Relaxed crystal structures

BaSrIr (P21/m), relaxed in r2SCAN+rVV10:
{"group": "P2_1/m", "cell": {"a": 5.976, "b": 4.569, "c": 9.015, "beta": 103.25}, "sites": [["Ba", "2e", 0.1941, 0.25, 0.3224], ["Sr", "2e", 0.3499, 0.25, 0.849], ["Ir", "2e", 0.9293, 0.25, 0.9844]]}

GdIrSb (Pnma), relaxed in r2SCAN+rVV10:
{"group": "Pnma", "cell": {"a": 7.2, "b": 4.514, "c": 7.865}, "sites": [["Gd", "4c", 0.0123, 0.25, 0.1934], ["Ir", "4c", 0.2934, 0.25, 0.9115], ["Sb", "4c", 0.178, 0.25, 0.588]]}

UIrSn (P-62m), relaxed in r2SCAN+rVV10:
{"group": "P-62m", "cell": {"a": 7.37, "c": 4.052}, "sites": [["U", "3f", 0.4125, 0, 0], ["Ir", "1a", 0, 0, 0], ["Ir", "2d", "1/3", "2/3", 0.5], ["Sn", "3g", 0.7472, 0, 0.5]]}

UIrGe (Pnma), relaxed in r2SCAN+rVV10:
{"group": "Pnma", "cell": {"a": 6.91, "b": 4.325, "c": 7.544}, "sites": [["U", "4c", 0.011, 0.25, 0.2071], ["Ir", "4c", 0.2758, 0.25, 0.9114], ["Ge", "4c", 0.1799, 0.25, 0.5838]]}

UIrSi (Pnma), relaxed in r2SCAN+rVV10:
{"group": "Pnma", "cell": {"a": 6.931, "b": 4.247, "c": 7.392}, "sites": [["U", "4c", 0.0109, 0.25, 0.2048], ["Ir", "4c", 0.2838, 0.25, 0.9105], ["Si", "4c", 0.179, 0.25, 0.5842]]}

TiIrSn (F-43m), relaxed in r2SCAN+rVV10:
{"group": "F-43m", "cell": {"a": 6.153}, "sites": [["Ti", "4a", 0, 0, 0], ["Ir", "4c", 0.25, 0.25, 0.25], ["Sn", "4b", 0.5, 0.5, 0.5]]}

GdIrGe (Pnma), relaxed in r2SCAN+rVV10:
{"group": "Pnma", "cell": {"a": 6.946, "b": 4.325, "c": 7.516}, "sites": [["Gd", "4c", 0.0008, 0.25, 0.1904], ["Ir", "4c", 0.3414, 0.25, 0.9317], ["Ge", "4c", 0.2039, 0.25, 0.6077]]}

UIrAl (P-62m), relaxed in r2SCAN+rVV10:
{"group": "P-62m", "cell": {"a": 6.913, "c": 4.076}, "sites": [["U", "3f", 0.4255, 0, 0], ["Ir", "1a", 0, 0, 0], ["Ir", "2d", "1/3", "2/3", 0.5], ["Al", "3g", 0.7662, 0, 0.5]]}

GdIrIn (P-62m), relaxed in r2SCAN+rVV10:
{"group": "P-62m", "cell": {"a": 7.459, "c": 3.97}, "sites": [["Gd", "3f", 0.4084, 0, 0], ["Ir", "1a", 0, 0, 0], ["Ir", "2d", "1/3", "2/3", 0.5], ["In", "3g", 0.7457, 0, 0.5]]}

GdIrCu (Imma), relaxed in r2SCAN+rVV10:
{"group": "Imma", "cell": {"a": 4.945, "b": 5.521, "c": 7.452}, "sites": [["Gd", "4e", 0, 0.25, 0.6247], ["Ir", "4a", 0, 0, 0], ["Cu", "4c", 0.25, 0.25, 0.25]]}
